Relaxed structures: Im-3m W(110) on P21212 As2SO6(001)

14 cells of W(110) on 2 of As2SO6(001), with [1-10] along [100]; the film is strained by +3.8% and +3.3% in the plane and −2.5% along its normal. The learned potential PET-MAD placed the film on the substrate, for up to three pairs of terminations. DFT then relaxed up to 6 Å on each side of the interface, with the rest of the substrate held and the rest of the film rigid, and the same atoms of each slab alone.

The interface (As32O96S16W84), relaxed in r2SCAN+rVV10:
228
Lattice="4.6138 0 0 0 22.9533 0 0 0 44.8" pbc="T T F"
O 2.846 4.641 7.245
O 1.692 6.801 7.238
O 2.846 16.117 7.245
O 1.692 18.277 7.238
As 3.345 2.289 8.032
S 2.292 5.737 7.995
As 1.267 9.22 8.031
As 3.345 13.766 8.032
S 2.292 17.213 7.995
As 1.267 20.697 8.031
O 0.397 2.791 8.297
O 4.209 8.739 8.294
O 0.397 14.268 8.297
O 4.209 20.215 8.294
O 3.558 0.543 8.854
O 3.41 6.267 8.906
O 1.085 10.937 8.883
O 3.558 12.019 8.854
O 3.41 17.744 8.906
O 1.085 22.414 8.883
O 1.244 5.235 9.002
O 1.244 16.712 9.002
O 2.7 2.986 9.543
O 1.915 8.481 9.52
O 2.7 14.462 9.543
O 1.915 19.958 9.52
S 0.002 0.009 9.812
As 1.04 3.545 9.808
As 3.581 7.932 9.783
S 0.002 11.486 9.812
As 1.04 15.021 9.808
As 3.581 19.409 9.783
O 0.572 1.081 10.603
O 4.017 10.431 10.598
O 0.572 12.557 10.603
O 4.017 21.907 10.598
O 2.887 4.669 11.912
O 1.727 6.805 11.908
O 2.887 16.146 11.912
O 1.727 18.282 11.908
S 2.307 5.738 12.689
S 2.307 17.215 12.689
As 3.384 2.21 12.755
As 1.23 9.267 12.755
As 3.384 13.686 12.755
As 1.23 20.744 12.755
O 0.434 2.746 13.034
O 4.18 8.73 13.034
O 0.434 14.223 13.034
O 4.18 20.207 13.034
O 1.231 5.212 13.626
O 3.383 6.265 13.626
O 1.231 16.688 13.626
O 3.383 17.742 13.626
O 3.538 0.527 13.654
O 1.076 10.95 13.654
O 3.538 12.003 13.654
O 1.076 22.427 13.654
O 2.741 2.992 14.247
O 1.873 8.485 14.247
O 2.741 14.469 14.247
O 1.873 19.961 14.247
As 1.077 3.529 14.526
As 3.537 7.948 14.526
As 1.077 15.005 14.526
As 3.537 19.424 14.526
S 0 0 14.592
S 0 11.477 14.592
O 0.577 1.068 15.372
O 4.036 10.409 15.372
O 0.577 12.544 15.372
O 4.036 21.886 15.372
O 2.884 4.671 16.574
O 1.729 6.806 16.574
O 2.884 16.147 16.574
O 1.729 18.282 16.574
As 3.384 2.21 17.42
S 2.307 5.738 17.353
As 1.23 9.267 17.42
As 3.384 13.686 17.42
S 2.307 17.215 17.353
As 1.23 20.744 17.42
O 0.434 2.746 17.699
O 4.18 8.73 17.699
O 0.434 14.223 17.699
O 4.18 20.207 17.699
O 3.538 0.527 18.319
O 1.231 5.212 18.291
O 3.383 6.265 18.291
O 1.076 10.95 18.319
O 3.538 12.003 18.319
O 1.231 16.688 18.291
O 3.383 17.742 18.291
O 1.076 22.427 18.319
O 2.741 2.992 18.912
O 1.873 8.485 18.912
O 2.741 14.469 18.912
O 1.873 19.961 18.912
As 1.077 3.529 19.191
As 3.537 7.948 19.191
As 1.077 15.005 19.191
As 3.537 19.424 19.191
S 0 0 19.257
S 0 11.477 19.257
O 0.576 1.087 20.025
O 4.041 10.391 20.022
O 0.574 12.547 20.034
O 4.034 21.885 20.03
O 3.211 17.237 20.922
O 2.705 15.02 21.732
S 2.491 16.518 21.931
O 1.077 16.823 21.994
O 3.509 3.889 22.324
As 3.562 1.904 22.485
O 3.353 6.198 22.483
As 0.642 19.231 22.464
As 2.934 8.081 22.858
As 3.392 13.708 22.945
O 3.634 22.681 22.855
O 0.634 1.989 23.027
O 0.643 11.888 23.045
O 3.596 19.116 23.012
O 0.792 21.08 23.015
O 1.43 4.825 23.158
S 2.863 4.946 23.174
O 0.331 14.477 23.248
O 1.252 7.774 23.267
O 3.083 16.692 23.345
O 2.296 10.197 23.528
S 4.443 21.927 23.79
S 1.276 11.082 24.03
O 1.298 18.75 24.077
O 2.897 1.926 24.181
As 2.946 18.181 24.447
O 3.581 7.931 24.516
O 2.719 14.389 24.483
As 1.249 2.474 24.643
O 3.413 4.885 24.552
O 0.704 22.765 24.646
O 3.573 21.114 24.672
O 0.206 10.402 24.882
As 0.774 7.579 25.022
As 0.905 14.751 24.959
O 2.035 11.959 25.083
W 3.231 4.719 26.694
W 3.155 7.979 26.748
W 0.891 9.544 26.746
W 3.267 11.261 26.693
W 3.28 14.58 26.703
W 3.232 1.478 26.791
W 0.923 12.921 26.756
W 0.959 16.27 26.838
W 3.286 17.875 26.839
W 0.979 19.444 26.825
W 3.258 21.121 26.757
W 0.957 22.739 26.751
W 0.898 3.081 26.866
W 0.92 6.236 26.961
W 3.252 12.899 28.836
W 0.937 1.385 28.935
W 3.229 3.066 28.908
W 3.227 6.328 28.926
W 0.91 7.958 28.946
W 3.225 9.618 28.864
W 0.943 11.244 28.891
W 0.951 14.56 28.892
W 3.262 16.167 28.924
W 0.96 17.874 28.946
W 3.262 19.506 28.943
W 0.953 21.104 28.888
W 3.249 22.764 28.881
W 0.925 4.661 28.993
W 3.245 1.42 31.091
W 0.931 3.044 31.106
W 3.236 4.701 31.101
W 0.927 6.348 31.109
W 3.228 7.992 31.084
W 0.93 9.636 31.073
W 3.247 11.267 31.07
W 0.944 12.89 31.059
W 3.259 14.532 31.071
W 0.949 16.173 31.095
W 3.257 17.824 31.092
W 0.946 19.469 31.101
W 3.25 21.113 31.089
W 0.941 22.733 31.089
W 0.939 1.424 33.265
W 3.245 3.063 33.265
W 0.939 4.703 33.265
W 3.245 6.342 33.265
W 0.939 7.982 33.265
W 3.245 9.621 33.265
W 0.939 11.261 33.265
W 3.245 12.9 33.265
W 0.939 14.54 33.265
W 3.245 16.18 33.265
W 0.939 17.819 33.265
W 3.245 19.459 33.265
W 0.939 21.098 33.265
W 3.245 22.738 33.265
W 3.246 1.422 35.445
W 0.939 3.062 35.445
W 3.246 4.701 35.445
W 0.939 6.341 35.445
W 3.246 7.98 35.445
W 0.939 9.62 35.445
W 3.246 11.259 35.445
W 0.939 12.899 35.445
W 3.246 14.538 35.445
W 0.939 16.178 35.445
W 3.246 17.817 35.445
W 0.939 19.457 35.445
W 3.246 21.096 35.445
W 0.939 22.736 35.445
W 0.936 1.423 37.527
W 3.243 3.062 37.527
W 0.936 4.702 37.527
W 3.243 6.341 37.527
W 0.936 7.981 37.527
W 3.243 9.62 37.527
W 0.936 11.26 37.527
W 3.243 12.899 37.527
W 0.936 14.539 37.527
W 3.243 16.178 37.527
W 0.936 17.818 37.527
W 3.243 19.457 37.527
W 0.936 21.097 37.527
W 3.243 22.736 37.527

The strained slab of Im-3m W(110) alone (W84), relaxed in r2SCAN+rVV10:
84
Lattice="4.6138 0 0 0 22.9533 0 0 0 24" pbc="T T F"
W 3.224 1.422 6.646
W 0.917 3.061 6.646
W 3.224 4.701 6.646
W 0.917 6.34 6.646
W 3.224 7.98 6.646
W 0.917 9.62 6.646
W 3.224 11.259 6.646
W 0.917 12.899 6.646
W 3.224 14.538 6.646
W 0.917 16.178 6.646
W 3.224 17.817 6.646
W 0.917 19.457 6.646
W 3.224 21.096 6.646
W 0.917 22.736 6.646
W 0.916 1.422 8.725
W 3.223 3.062 8.725
W 0.916 4.701 8.725
W 3.223 6.341 8.725
W 0.916 7.98 8.725
W 3.223 9.62 8.725
W 0.916 11.259 8.725
W 3.223 12.899 8.725
W 0.916 14.538 8.725
W 3.223 16.178 8.725
W 0.916 17.817 8.725
W 3.223 19.457 8.725
W 0.916 21.096 8.725
W 3.223 22.736 8.725
W 3.223 1.422 10.915
W 0.916 3.062 10.915
W 3.223 4.701 10.915
W 0.916 6.341 10.915
W 3.223 7.98 10.915
W 0.916 9.62 10.915
W 3.223 11.259 10.915
W 0.916 12.899 10.915
W 3.223 14.538 10.915
W 0.916 16.178 10.915
W 3.223 17.817 10.915
W 0.916 19.457 10.915
W 3.223 21.096 10.915
W 0.916 22.736 10.915
W 0.916 1.422 13.089
W 3.223 3.062 13.089
W 0.916 4.701 13.089
W 3.223 6.341 13.089
W 0.916 7.98 13.089
W 3.223 9.62 13.089
W 0.916 11.259 13.089
W 3.223 12.899 13.089
W 0.916 14.538 13.089
W 3.223 16.178 13.089
W 0.916 17.818 13.089
W 3.223 19.457 13.089
W 0.916 21.097 13.089
W 3.223 22.736 13.089
W 3.223 1.421 15.27
W 0.916 3.06 15.27
W 3.223 4.699 15.27
W 0.916 6.339 15.27
W 3.223 7.979 15.27
W 0.916 9.618 15.27
W 3.223 11.258 15.27
W 0.916 12.897 15.27
W 3.223 14.537 15.27
W 0.916 16.176 15.27
W 3.223 17.816 15.27
W 0.916 19.455 15.27
W 3.223 21.095 15.27
W 0.916 22.734 15.27
W 0.914 1.421 17.351
W 3.221 3.061 17.351
W 0.914 4.7 17.351
W 3.221 6.34 17.351
W 0.914 7.979 17.351
W 3.221 9.619 17.351
W 0.914 11.258 17.351
W 3.221 12.898 17.351
W 0.914 14.537 17.351
W 3.221 16.177 17.351
W 0.914 17.816 17.351
W 3.221 19.456 17.351
W 0.914 21.095 17.351
W 3.221 22.735 17.351
